Relaxed point defects in HgMo7N28Si14 (P-6)

Each is one defect in a periodic cell, named by the atoms that it adds and removes. Nearby atoms may have rearranged, and its site needn't be the most stable one. Unless it was free, the lattice is the bulk crystal's, which may come from another functional.

One Mo vacancy (Hg3Mo20N84Si42, charge -2, atomic moments summing to 1.8 μB), loosely relaxed in r2SCAN+rVV10:
149
Lattice="0 0 13.04 11.4683 6.6212 0 0 13.2425 0" pbc="T T T"
N 0.531 1.569 1.242
N 2.757 3.44 1.231
N 0.014 4.409 1.244
N 7.649 4.433 1.246
N 4.922 5.384 1.242
N 2.188 6.302 1.242
N 9.821 6.302 1.248
N 7.104 7.261 1.249
N 4.368 8.211 1.242
N 1.638 9.147 1.242
N 9.29 9.139 1.248
N 6.568 10.076 1.245
N 3.836 11.07 1.232
N 1.071 11.974 1.243
N 8.758 11.965 1.243
N 6.084 12.841 1.243
N 3.166 13.848 1.243
N 10.922 13.874 1.243
N 8.154 14.809 1.231
N 5.498 15.878 1.243
N 10.366 16.699 1.243
Si 6.013 12.921 2.932
Si 3.272 13.87 2.933
Si 5.463 15.774 2.934
Si 0.551 1.567 2.976
Si 2.743 3.453 2.957
Si 0.008 4.408 2.975
Si 7.636 4.415 2.98
Si 4.922 5.359 2.975
Si 2.187 6.302 2.971
Si 9.827 6.302 2.979
Si 7.102 7.255 2.98
Si 4.371 8.207 2.971
Si 1.639 9.148 2.971
Si 9.287 9.142 2.98
Si 6.56 10.095 2.978
Si 3.829 11.052 2.958
Si 1.091 11.984 2.975
Si 8.737 11.975 2.975
Si 10.921 13.871 2.972
Si 8.175 14.814 2.956
Si 10.368 16.704 2.973
N 1.1 3.147 3.471
N 6.009 4.113 3.511
N 3.278 5.039 3.463
N 0.548 5.989 3.477
N 8.191 5.993 3.486
N 5.461 6.945 3.473
N 2.73 7.883 3.468
N 10.375 7.879 3.477
N 0 8.826 3.476
N 7.65 8.828 3.485
N 4.915 9.781 3.472
N 2.188 10.722 3.47
N 9.839 10.717 3.48
N 7.111 11.656 3.504
N 4.374 12.619 3.463
N 1.628 13.551 3.504
N 9.282 13.558 3.462
N 6.544 14.503 3.455
N 3.829 15.442 3.462
N 8.731 16.39 3.472
N 10.916 18.279 3.473
Hg 3.819 6.609 6.517
Hg 7.639 13.284 6.517
Hg 11.451 19.852 6.517
N 6.009 4.114 9.522
N 8.191 5.994 9.548
N 7.65 8.829 9.549
N 7.111 11.657 9.53
N 1.628 13.552 9.53
N 1.1 3.148 9.563
N 3.278 5.04 9.571
N 0.549 5.99 9.557
N 5.461 6.946 9.56
N 2.73 7.884 9.565
N 10.375 7.88 9.557
N 0 8.827 9.558
N 4.916 9.782 9.562
N 2.188 10.722 9.564
N 9.839 10.718 9.553
N 4.374 12.62 9.571
N 9.282 13.559 9.571
N 6.544 14.504 9.578
N 3.829 15.442 9.572
N 8.731 16.39 9.562
N 10.916 18.28 9.561
Si 0.551 1.568 10.058
Si 2.744 3.453 10.077
Si 0.008 4.409 10.059
Si 7.637 4.416 10.054
Si 4.922 5.36 10.059
Si 2.188 6.303 10.062
Si 9.827 6.303 10.055
Si 7.102 7.256 10.054
Si 4.371 8.208 10.062
Si 1.639 9.149 10.062
Si 9.287 9.143 10.054
Si 6.56 10.096 10.056
Si 3.829 11.053 10.076
Si 1.091 11.985 10.059
Si 8.737 11.976 10.058
Si 6.013 12.922 10.102
Si 3.272 13.871 10.101
Si 10.921 13.872 10.062
Si 8.175 14.815 10.078
Si 5.463 15.775 10.099
Si 10.368 16.705 10.061
N 0.531 1.569 11.791
N 2.757 3.44 11.803
N 0.014 4.409 11.789
N 7.65 4.433 11.788
N 4.922 5.385 11.791
N 2.187 6.302 11.791
N 9.821 6.302 11.785
N 7.104 7.262 11.785
N 4.367 8.212 11.791
N 1.638 9.147 11.792
N 9.29 9.139 11.785
N 6.568 10.076 11.789
N 3.836 11.07 11.802
N 1.071 11.974 11.791
N 8.758 11.966 11.791
N 6.084 12.842 11.791
N 3.166 13.848 11.791
N 10.922 13.874 11.791
N 8.154 14.809 11.803
N 5.499 15.878 11.79
N 10.366 16.699 11.791
Mo 2.192 1.835 13.037
Mo 4.423 3.776 13.037
Mo 1.655 4.713 13.037
Mo 6.56 5.695 13.037
Mo 3.821 6.632 13.037
Mo 11.449 6.613 13.037
Mo 1.095 7.564 13.037
Mo 8.74 7.566 13.037
Mo 6.008 8.516 13.037
Mo 3.28 9.48 13.037
Mo 10.927 9.455 13.037
Mo 0.537 10.401 13.037
Mo 8.207 10.393 13.037
Mo 5.51 11.381 13.037
Mo 2.712 12.343 13.037
Mo 10.389 12.293 13.037
Mo 7.612 13.199 13.037
Mo 9.806 15.125 13.037
Mo 7.051 16.104 13.037
Mo 9.281 17.969 13.037

One Mo vacancy (Hg3Mo20N84Si42, charge -4), loosely relaxed in r2SCAN+rVV10:
149
Lattice="0 0 13.04 11.4683 6.6212 0 0 13.2425 0" pbc="T T T"
N 0.532 1.572 1.248
N 2.743 3.454 1.239
N 0.009 4.407 1.248
N 4.921 5.382 1.248
N 2.188 6.306 1.245
N 4.371 8.207 1.245
N 1.636 9.145 1.244
N 6.568 10.076 1.25
N 3.83 11.051 1.239
N 1.072 11.975 1.246
N 8.757 11.964 1.249
N 6.07 12.856 1.231
N 3.19 13.854 1.23
N 10.924 13.869 1.245
N 8.174 14.811 1.236
N 5.491 15.857 1.229
N 10.367 16.705 1.245
N 7.648 4.433 1.25
N 9.821 6.303 1.251
N 7.106 7.262 1.253
N 9.289 9.138 1.253
Si 6.01 12.923 2.906
Si 3.276 13.87 2.906
Si 8.174 14.814 2.949
Si 5.461 15.769 2.906
Si 0.553 1.566 2.971
Si 2.743 3.452 2.952
Si 0.007 4.406 2.973
Si 7.634 4.414 2.976
Si 4.923 5.357 2.971
Si 2.189 6.301 2.968
Si 9.826 6.303 2.977
Si 7.103 7.255 2.98
Si 4.373 8.207 2.968
Si 1.638 9.15 2.967
Si 9.287 9.142 2.98
Si 6.56 10.097 2.974
Si 3.829 11.052 2.953
Si 1.092 11.987 2.969
Si 8.734 11.975 2.972
Si 10.919 13.87 2.968
Si 10.366 16.706 2.969
N 1.098 3.147 3.482
N 6.008 4.11 3.514
N 3.278 5.042 3.473
N 0.549 5.989 3.482
N 8.191 5.993 3.495
N 5.462 6.945 3.483
N 2.73 7.884 3.473
N 10.375 7.878 3.487
N -0.001 8.826 3.481
N 7.65 8.827 3.496
N 4.916 9.779 3.481
N 2.185 10.721 3.479
N 9.839 10.715 3.491
N 7.11 11.657 3.509
N 4.373 12.617 3.464
N 1.629 13.552 3.507
N 9.284 13.557 3.471
N 6.546 14.503 3.456
N 3.828 15.443 3.463
N 8.732 16.391 3.48
N 10.915 18.28 3.481
Hg 3.82 6.612 6.517
Hg 7.634 13.276 6.516
Hg 11.466 19.856 6.517
N 6.008 4.111 9.519
N 8.191 5.994 9.539
N 10.375 7.879 9.547
N 7.651 8.828 9.538
N 9.839 10.717 9.542
N 7.11 11.659 9.525
N 1.63 13.553 9.528
N 1.098 3.148 9.552
N 3.278 5.043 9.561
N 0.549 5.99 9.551
N 5.462 6.946 9.55
N 2.73 7.885 9.56
N -0.001 8.827 9.554
N 4.916 9.78 9.552
N 2.185 10.722 9.555
N 4.373 12.618 9.57
N 9.284 13.558 9.562
N 6.546 14.504 9.577
N 3.828 15.443 9.571
N 8.732 16.392 9.554
N 10.915 18.281 9.553
Si 0.553 1.567 10.062
Si 2.744 3.453 10.082
Si 0.007 4.407 10.061
Si 7.634 4.415 10.058
Si 4.923 5.357 10.063
Si 2.189 6.302 10.066
Si 9.827 6.304 10.057
Si 7.102 7.256 10.054
Si 4.373 8.208 10.065
Si 9.287 9.143 10.054
Si 1.638 9.151 10.066
Si 6.56 10.098 10.059
Si 3.829 11.053 10.081
Si 1.092 11.988 10.065
Si 8.734 11.976 10.061
Si 6.01 12.925 10.128
Si 3.276 13.871 10.128
Si 10.919 13.871 10.065
Si 8.174 14.815 10.084
Si 5.461 15.77 10.127
Si 10.366 16.707 10.065
N 0.532 1.572 11.786
N 2.743 3.454 11.795
N 0.009 4.408 11.785
N 7.648 4.434 11.783
N 4.921 5.382 11.786
N 2.188 6.306 11.789
N 9.821 6.304 11.783
N 7.106 7.262 11.781
N 4.371 8.207 11.788
N 1.636 9.146 11.79
N 9.289 9.138 11.78
N 6.567 10.077 11.784
N 3.83 11.052 11.795
N 1.073 11.976 11.788
N 8.757 11.965 11.784
N 6.071 12.857 11.803
N 3.19 13.854 11.804
N 10.923 13.87 11.789
N 8.174 14.812 11.797
N 5.492 15.857 11.805
N 10.367 16.705 11.789
Mo 2.203 1.851 13.037
Mo 4.403 3.769 13.037
Mo 1.651 4.72 13.037
Mo 6.558 5.694 13.037
Mo 3.826 6.627 13.036
Mo 11.454 6.617 13.037
Mo 1.093 7.565 13.037
Mo 8.741 7.568 13.037
Mo 6.012 8.518 13.037
Mo 3.28 9.474 13.037
Mo 10.925 9.452 13.037
Mo 0.539 10.404 13.037
Mo 8.205 10.396 13.037
Mo 5.49 11.381 13.037
Mo 2.728 12.334 13.038
Mo 10.383 12.289 13.037
Mo 7.615 13.214 13.038
Mo 9.815 15.128 13.038
Mo 7.062 16.09 13.038
Mo 9.275 17.97 13.037

One Mo vacancy (Hg3Mo20N84Si42, charge -6), loosely relaxed in r2SCAN+rVV10:
149
Lattice="0 0 13.04 11.4683 6.6212 0 0 13.2425 0" pbc="T T T"
N 2.735 3.463 1.248
N 0.004 4.405 1.249
N 2.189 6.309 1.244
N 4.376 8.204 1.246
N 1.633 9.147 1.244
N 3.824 11.04 1.248
N 1.081 11.98 1.247
N 6.049 12.88 1.242
N 3.22 13.862 1.242
N 10.925 13.866 1.245
N 8.187 14.816 1.247
N 5.48 15.826 1.241
N 10.366 16.711 1.246
N 0.538 1.569 1.252
N 7.643 4.426 1.252
N 4.922 5.375 1.251
N 9.82 6.305 1.252
N 7.105 7.262 1.254
N 9.29 9.136 1.254
N 6.565 10.085 1.253
N 8.748 11.968 1.251
Si 6.001 12.935 2.898
Si 3.29 13.874 2.899
Si 5.456 15.756 2.899
Si 0.558 1.563 2.97
Si 2.744 3.451 2.957
Si 0.006 4.404 2.968
Si 7.629 4.41 2.971
Si 4.926 5.351 2.968
Si 2.19 6.301 2.961
Si 9.826 6.303 2.974
Si 7.102 7.255 2.976
Si 4.376 8.207 2.964
Si 9.287 9.141 2.976
Si 1.638 9.151 2.962
Si 6.56 10.103 2.971
Si 3.83 11.054 2.958
Si 1.097 11.992 2.965
Si 8.727 11.976 2.968
Si 10.918 13.868 2.962
Si 8.172 14.814 2.955
Si 10.365 16.708 2.964
N 3.823 2.207 3.491
N 1.094 3.148 3.49
N 6.009 4.112 3.527
N 3.277 5.046 3.48
N 0.55 5.989 3.484
N 8.191 5.993 3.5
N 5.463 6.944 3.489
N 2.73 7.885 3.475
N 10.374 7.878 3.493
N 7.651 8.827 3.501
N 4.917 9.775 3.489
N 2.182 10.718 3.486
N 9.838 10.715 3.496
N 7.11 11.657 3.522
N 4.37 12.61 3.491
N 1.628 13.551 3.52
N 9.288 13.555 3.478
N 6.554 14.504 3.484
N 11.466 15.447 3.483
N 8.735 16.394 3.489
N 10.916 18.281 3.485
Hg 3.82 6.61 6.517
Hg 0.006 13.231 6.516
Hg 7.646 13.259 6.517
N 3.823 2.208 9.542
N 1.095 3.15 9.544
N 6.009 4.113 9.507
N 0.55 5.99 9.549
N 8.191 5.994 9.534
N 5.463 6.946 9.544
N 10.374 7.879 9.54
N 7.651 8.829 9.533
N 4.917 9.777 9.544
N 2.182 10.72 9.548
N 9.838 10.716 9.538
N 7.11 11.658 9.512
N 4.37 12.611 9.543
N 1.628 13.552 9.514
N 6.554 14.506 9.549
N 8.735 16.395 9.545
N 10.916 18.282 9.549
N 3.277 5.047 9.554
N 2.73 7.886 9.557
N 9.288 13.557 9.555
N 11.466 15.448 9.551
Si 0.558 1.564 10.064
Si 2.745 3.451 10.077
Si 0.006 4.405 10.066
Si 7.629 4.411 10.062
Si 4.926 5.352 10.066
Si 2.191 6.302 10.072
Si 9.826 6.304 10.06
Si 7.102 7.257 10.058
Si 4.376 8.208 10.07
Si 9.287 9.142 10.058
Si 1.638 9.152 10.072
Si 6.56 10.105 10.062
Si 3.83 11.055 10.076
Si 1.096 11.993 10.069
Si 8.727 11.977 10.066
Si 6.001 12.936 10.136
Si 3.29 13.875 10.135
Si 10.918 13.869 10.071
Si 8.172 14.816 10.079
Si 5.456 15.757 10.135
Si 10.365 16.71 10.07
N 0.538 1.569 11.782
N 2.735 3.463 11.786
N 0.004 4.405 11.785
N 7.643 4.426 11.782
N 4.922 5.376 11.783
N 2.189 6.31 11.789
N 9.819 6.305 11.781
N 7.106 7.262 11.779
N 4.376 8.205 11.787
N 1.633 9.147 11.789
N 9.29 9.136 11.78
N 6.565 10.085 11.781
N 3.824 11.041 11.786
N 1.081 11.98 11.787
N 8.748 11.969 11.783
N 6.049 12.88 11.792
N 3.22 13.862 11.792
N 10.925 13.866 11.789
N 8.187 14.817 11.787
N 5.48 15.826 11.792
N 10.366 16.711 11.788
Mo 2.213 1.873 13.037
Mo 4.381 3.759 13.037
Mo 1.649 4.72 13.037
Mo 6.556 5.687 13.037
Mo 3.833 6.624 13.036
Mo 11.458 6.617 13.037
Mo 1.092 7.566 13.037
Mo 8.739 7.567 13.037
Mo 6.017 8.523 13.037
Mo 10.928 9.445 13.037
Mo 3.28 9.472 13.037
Mo 0.538 10.412 13.037
Mo 8.201 10.398 13.037
Mo 5.465 11.384 13.037
Mo 2.753 12.323 13.038
Mo 10.377 12.284 13.037
Mo 7.616 13.244 13.038
Mo 9.817 15.13 13.038
Mo 7.071 16.062 13.038
Mo 9.269 17.973 13.037

One Mo vacancy (Hg3Mo20N84Si42, charge -1, atomic moments summing to 0.9 μB), loosely relaxed in r2SCAN+rVV10:
149
Lattice="0 0 13.04 11.4683 6.6212 0 0 13.2425 0" pbc="T T T"
N 0.533 1.57 1.239
N 2.755 3.434 1.229
N 0.016 4.412 1.242
N 7.649 4.429 1.246
N 4.92 5.385 1.242
N 2.189 6.305 1.242
N 9.819 6.302 1.247
N 7.103 7.258 1.246
N 4.368 8.216 1.24
N 9.292 9.14 1.247
N 1.643 9.152 1.241
N 6.573 10.074 1.242
N 3.842 11.092 1.225
N 1.066 11.974 1.24
N 8.757 11.97 1.239
N 10.924 13.876 1.242
N 8.159 14.805 1.232
N 5.49 15.865 1.242
N 10.366 16.7 1.243
N 6.085 12.821 1.251
N 3.142 13.832 1.255
Si 6.014 12.917 2.948
Si 5.461 15.77 2.943
Si 0.549 1.568 2.978
Si 2.741 3.453 2.961
Si 0.009 4.41 2.976
Si 7.637 4.414 2.983
Si 4.921 5.36 2.977
Si 2.188 6.303 2.974
Si 9.826 6.302 2.98
Si 7.102 7.253 2.98
Si 4.371 8.207 2.972
Si 1.64 9.148 2.973
Si 9.287 9.143 2.98
Si 6.561 10.094 2.98
Si 3.83 11.054 2.958
Si 1.088 11.983 2.978
Si 8.739 11.976 2.977
Si 3.267 13.867 2.952
Si 10.923 13.872 2.974
Si 8.178 14.814 2.963
Si 10.368 16.703 2.975
N 1.099 3.147 3.468
N 6.007 4.108 3.503
N 3.277 5.038 3.459
N 0.549 5.99 3.474
N 8.19 5.991 3.483
N 5.46 6.945 3.469
N 2.731 7.884 3.466
N 10.375 7.879 3.471
N 0.002 8.827 3.473
N 7.65 8.827 3.48
N 4.915 9.783 3.464
N 2.19 10.724 3.463
N 9.839 10.718 3.475
N 7.113 11.655 3.503
N 4.374 12.619 3.467
N 1.623 13.551 3.505
N 9.284 13.558 3.461
N 6.545 14.5 3.453
N 3.826 15.439 3.461
N 8.731 16.389 3.47
N 10.916 18.279 3.469
Hg 3.82 6.608 6.517
Hg 7.641 13.283 6.517
Hg 11.447 19.85 6.517
N 6.007 4.11 9.53
N 7.113 11.656 9.531
N 1.623 13.552 9.529
N 1.099 3.148 9.566
N 3.277 5.039 9.575
N 0.549 5.991 9.559
N 8.19 5.992 9.551
N 5.46 6.945 9.564
N 2.731 7.885 9.567
N 10.375 7.88 9.562
N 0.002 8.828 9.561
N 7.65 8.828 9.554
N 4.915 9.785 9.57
N 2.19 10.725 9.571
N 9.839 10.719 9.559
N 4.374 12.62 9.567
N 9.284 13.559 9.573
N 6.545 14.501 9.581
N 3.826 15.44 9.573
N 8.731 16.389 9.564
N 10.916 18.279 9.565
Si 0.549 1.569 10.056
Si 2.741 3.454 10.072
Si 0.008 4.411 10.058
Si 7.637 4.415 10.051
Si 4.921 5.36 10.057
Si 2.188 6.304 10.059
Si 9.826 6.303 10.053
Si 7.101 7.254 10.053
Si 4.371 8.208 10.061
Si 1.64 9.149 10.06
Si 9.287 9.144 10.053
Si 6.561 10.094 10.053
Si 3.83 11.055 10.076
Si 1.089 11.984 10.056
Si 8.739 11.977 10.057
Si 6.014 12.918 10.086
Si 3.267 13.868 10.083
Si 10.923 13.873 10.06
Si 8.177 14.814 10.071
Si 5.461 15.771 10.091
Si 10.369 16.704 10.059
N 0.533 1.57 11.795
N 2.754 3.434 11.804
N 0.016 4.412 11.791
N 7.649 4.43 11.788
N 4.92 5.385 11.791
N 2.189 6.305 11.792
N 9.819 6.302 11.787
N 7.103 7.258 11.787
N 4.368 8.217 11.793
N 9.292 9.141 11.787
N 1.643 9.152 11.793
N 6.573 10.074 11.792
N 3.842 11.092 11.809
N 1.066 11.975 11.794
N 8.757 11.97 11.795
N 6.085 12.821 11.783
N 3.142 13.833 11.779
N 10.924 13.876 11.792
N 8.159 14.805 11.802
N 5.491 15.865 11.792
N 10.366 16.7 11.791
Mo 2.191 1.847 13.037
Mo 4.435 3.778 13.037
Mo 1.659 4.715 13.037
Mo 6.558 5.69 13.037
Mo 3.819 6.636 13.037
Mo 11.444 6.614 13.037
Mo 1.099 7.568 13.037
Mo 8.739 7.568 13.037
Mo 6.01 8.515 13.037
Mo 3.285 9.49 13.037
Mo 10.928 9.457 13.037
Mo 0.536 10.399 13.037
Mo 8.211 10.392 13.037
Mo 5.537 11.387 13.037
Mo 10.389 12.296 13.037
Mo 2.695 12.363 13.037
Mo 7.622 13.215 13.037
Mo 9.808 15.127 13.037
Mo 7.051 16.103 13.037
Mo 9.282 17.967 13.037

One Mo vacancy (Hg3Mo20N84Si42, charge -5, atomic moments summing to 0.8 μB), loosely relaxed in r2SCAN+rVV10:
149
Lattice="0 0 13.04 11.4683 6.6212 0 0 13.2425 0" pbc="T T T"
N 0.535 1.57 1.249
N 2.739 3.458 1.243
N 0.006 4.408 1.248
N 4.922 5.378 1.249
N 2.187 6.307 1.244
N 4.372 8.204 1.245
N 1.635 9.146 1.244
N 3.827 11.046 1.243
N 1.077 11.978 1.246
N 8.752 11.966 1.249
N 6.059 12.868 1.237
N 3.207 13.858 1.237
N 10.925 13.869 1.244
N 8.18 14.814 1.241
N 5.486 15.839 1.236
N 10.368 16.707 1.245
N 7.645 4.429 1.25
N 9.82 6.303 1.251
N 7.105 7.263 1.253
N 9.291 9.137 1.253
N 6.567 10.081 1.251
Si 6.006 12.928 2.902
Si 3.283 13.872 2.903
Si 5.459 15.763 2.903
Si 0.556 1.565 2.97
Si 2.744 3.451 2.954
Si 0.006 4.405 2.97
Si 7.632 4.412 2.973
Si 4.924 5.353 2.969
Si 2.19 6.301 2.964
Si 9.826 6.303 2.975
Si 7.102 7.256 2.977
Si 4.374 8.206 2.965
Si 9.288 9.141 2.977
Si 1.638 9.15 2.964
Si 6.56 10.1 2.972
Si 3.83 11.053 2.955
Si 1.095 11.989 2.966
Si 8.731 11.975 2.97
Si 10.919 13.869 2.965
Si 8.173 14.814 2.952
Si 10.366 16.708 2.966
N 1.096 3.148 3.485
N 6.009 4.111 3.52
N 3.277 5.043 3.476
N 0.549 5.989 3.483
N 8.191 5.993 3.496
N 5.463 6.944 3.485
N 2.73 7.884 3.474
N 10.375 7.878 3.489
N 7.651 8.827 3.497
N 4.916 9.776 3.485
N 2.184 10.719 3.482
N 9.838 10.715 3.492
N 7.11 11.656 3.515
N 4.372 12.613 3.477
N 1.628 13.551 3.513
N 9.286 13.556 3.474
N 6.55 14.503 3.47
N 3.826 15.446 3.477
N 11.467 15.447 3.481
N 8.734 16.392 3.483
N 10.916 18.281 3.482
Hg 3.819 6.608 6.517
Hg 0 13.231 6.517
Hg 7.633 13.282 6.517
N 1.096 3.149 9.549
N 6.009 4.113 9.514
N 8.191 5.995 9.538
N 5.463 6.945 9.548
N 10.375 7.879 9.545
N 7.651 8.829 9.537
N 4.916 9.778 9.549
N 9.838 10.716 9.542
N 7.11 11.658 9.518
N 1.628 13.553 9.521
N 3.277 5.045 9.558
N 0.549 5.99 9.552
N 2.73 7.886 9.559
N 2.184 10.721 9.552
N 4.372 12.615 9.557
N 9.286 13.558 9.559
N 6.55 14.504 9.563
N 3.826 15.447 9.557
N 11.467 15.448 9.554
N 8.734 16.393 9.551
N 10.916 18.282 9.552
Si 0.556 1.566 10.064
Si 2.744 3.452 10.08
Si 0.006 4.406 10.064
Si 7.632 4.413 10.061
Si 4.924 5.354 10.065
Si 2.19 6.302 10.07
Si 9.826 6.304 10.059
Si 7.102 7.257 10.057
Si 4.374 8.207 10.068
Si 9.288 9.142 10.057
Si 1.638 9.152 10.07
Si 6.559 10.101 10.061
Si 3.83 11.054 10.079
Si 1.095 11.99 10.068
Si 8.73 11.977 10.064
Si 6.006 12.929 10.132
Si 3.283 13.873 10.131
Si 10.918 13.87 10.069
Si 8.173 14.815 10.082
Si 5.459 15.764 10.13
Si 10.366 16.709 10.068
N 0.535 1.571 11.785
N 2.739 3.459 11.791
N 0.006 4.408 11.786
N 7.645 4.43 11.783
N 4.922 5.379 11.785
N 2.187 6.307 11.79
N 9.82 6.304 11.783
N 7.105 7.263 11.781
N 4.372 8.205 11.788
N 1.635 9.146 11.79
N 9.291 9.137 11.781
N 6.567 10.081 11.783
N 3.827 11.046 11.79
N 1.077 11.978 11.788
N 8.752 11.966 11.784
N 6.059 12.869 11.797
N 3.207 13.858 11.797
N 10.925 13.869 11.79
N 8.18 14.814 11.793
N 5.486 15.839 11.797
N 10.368 16.708 11.789
Mo 2.21 1.86 13.037
Mo 4.394 3.761 13.037
Mo 1.65 4.718 13.037
Mo 6.558 5.691 13.037
Mo 3.828 6.623 13.037
Mo 11.455 6.617 13.037
Mo 1.093 7.566 13.037
Mo 8.74 7.567 13.037
Mo 6.011 8.522 13.037
Mo 3.281 9.474 13.037
Mo 10.929 9.45 13.037
Mo 0.541 10.408 13.037
Mo 8.203 10.396 13.037
Mo 5.477 11.382 13.037
Mo 2.742 12.33 13.037
Mo 10.378 12.29 13.037
Mo 7.614 13.229 13.037
Mo 9.815 15.129 13.037
Mo 7.064 16.077 13.037
Mo 9.273 17.97 13.037

One Si vacancy (Hg3Mo21N84Si41, charge -2), loosely relaxed in r2SCAN+rVV10:
149
Lattice="0 0 13.04 11.4683 6.6212 0 0 13.2425 0" pbc="T T T"
Mo 0.004 0.012 0.036
Mo 2.156 1.874 0.035
Mo 4.364 3.77 0.016
Mo 1.634 4.715 0.028
Mo 6.555 5.664 0.004
Mo 3.819 6.611 0.01
Mo 1.09 7.553 0.004
Mo 8.738 7.559 0.028
Mo 6.005 8.504 0.01
Mo 3.269 9.447 0.011
Mo 10.935 9.432 0.035
Mo 0.539 10.401 0.017
Mo 8.191 10.395 0.016
Mo 5.457 11.344 0.004
Mo 2.724 12.288 0.028
Mo 10.376 12.286 0.013
Mo 4.908 14.178 0.013
Mo 9.283 17.967 0.013
N 0.542 1.567 1.224
N 4.927 5.355 1.246
N 1.629 9.12 1.248
N 6.538 10.09 1.248
N 6.02 12.918 1.24
N 10.912 13.878 1.241
N 8.187 14.81 1.24
N 7.635 17.631 1.242
N 2.723 3.458 1.286
N 0.004 4.406 1.286
N 2.183 6.298 1.258
N 9.822 6.303 1.286
N 7.094 7.242 1.259
N 4.366 8.188 1.256
N 9.28 9.131 1.287
N 3.821 11.021 1.259
N 1.092 11.974 1.287
N 8.739 11.975 1.251
N 3.271 13.856 1.285
N 5.458 15.751 1.252
N 10.366 16.701 1.253
Si 2.74 3.499 3.036
Si 0.021 4.451 3.037
Si 4.938 5.366 2.979
Si 2.185 6.293 3
Si 9.773 6.293 3.037
Si 7.096 7.247 3.002
Si 4.365 8.188 2.994
Si 1.636 9.104 2.982
Si 9.236 9.125 3.039
Si 6.522 10.091 2.982
Si 3.814 11.021 3.003
Si 1.119 11.937 3.039
Si 8.754 11.962 2.986
Si 6.038 12.907 2.972
Si 3.303 13.817 3.037
Si 10.911 13.898 2.974
Si 8.188 14.809 2.973
Si 5.44 15.743 2.987
Si 10.37 16.721 2.989
Si 7.616 17.62 2.976
N 5.99 4.071 3.479
N 3.335 5.087 3.474
N 8.116 5.925 3.478
N 0.531 6.07 3.478
N 5.462 6.937 3.486
N 2.734 7.863 3.486
N 7.565 8.844 3.482
N 4.9 9.761 3.492
N 2.196 10.629 3.483
N 9.831 10.717 3.501
N 7.118 11.653 3.473
N 4.45 12.566 3.478
N 9.278 13.555 3.468
N 6.557 14.493 3.467
N 3.822 15.431 3.499
N 11.455 15.46 3.48
N 8.729 16.378 3.476
N 10.91 18.277 3.5
N 1.228 3.54 3.741
N 9.959 7.795 3.739
N 1.91 13.228 3.74
Hg 0.542 1.565 3.908
Hg 3.793 6.566 6.505
Hg 7.637 13.228 6.502
N 1.089 3.144 9.571
N 6.003 4.089 9.563
N 3.272 5.03 9.58
N 0.543 5.978 9.569
N 8.191 5.983 9.57
N 5.46 6.927 9.576
N 2.725 7.872 9.575
N 10.37 7.873 9.571
N 7.644 8.82 9.572
N 4.91 9.765 9.568
N 2.178 10.712 9.572
N 9.829 10.708 9.574
N 7.096 11.655 9.571
N 4.362 12.603 9.569
N 1.635 13.546 9.572
N 9.282 13.547 9.566
N 6.546 14.496 9.566
N 3.815 15.439 9.575
N 11.464 15.441 9.564
N 8.735 16.386 9.558
N 10.919 18.281 9.575
Si 0.542 1.567 10.074
Si 2.724 3.455 10.091
Si 4.911 5.349 10.074
Si 2.18 6.293 10.077
Si 9.828 6.299 10.088
Si 7.1 7.244 10.078
Si 4.365 8.189 10.074
Si 1.633 9.136 10.074
Si 9.283 9.133 10.089
Si 6.55 10.078 10.073
Si 3.816 11.027 10.075
Si 11.466 11.023 10.087
Si 1.088 11.974 10.089
Si 8.736 11.969 10.072
Si 6.001 12.918 10.069
Si 3.269 13.863 10.087
Si 10.921 13.862 10.068
Si 8.188 14.81 10.061
Si 5.453 15.756 10.071
Si 10.373 16.704 10.071
Si 7.643 17.648 10.066
N 0.542 1.566 11.796
N 2.72 3.453 11.818
N 0.001 4.398 11.815
N 4.911 5.349 11.801
N 2.181 6.29 11.804
N 9.83 6.305 11.815
N 7.102 7.245 11.805
N 4.366 8.189 11.802
N 1.631 9.137 11.801
N 9.286 9.131 11.816
N 6.551 10.079 11.801
N 3.814 11.027 11.804
N 1.088 11.979 11.816
N 8.74 11.966 11.799
N 6.002 12.919 11.795
N 3.265 13.862 11.815
N 10.921 13.862 11.795
N 8.188 14.81 11.788
N 5.45 15.754 11.799
N 10.373 16.706 11.799
N 7.645 17.647 11.794
Mo 7.648 13.231 13.037
Mo 9.824 15.126 13.038
Mo 7.092 16.067 13.038
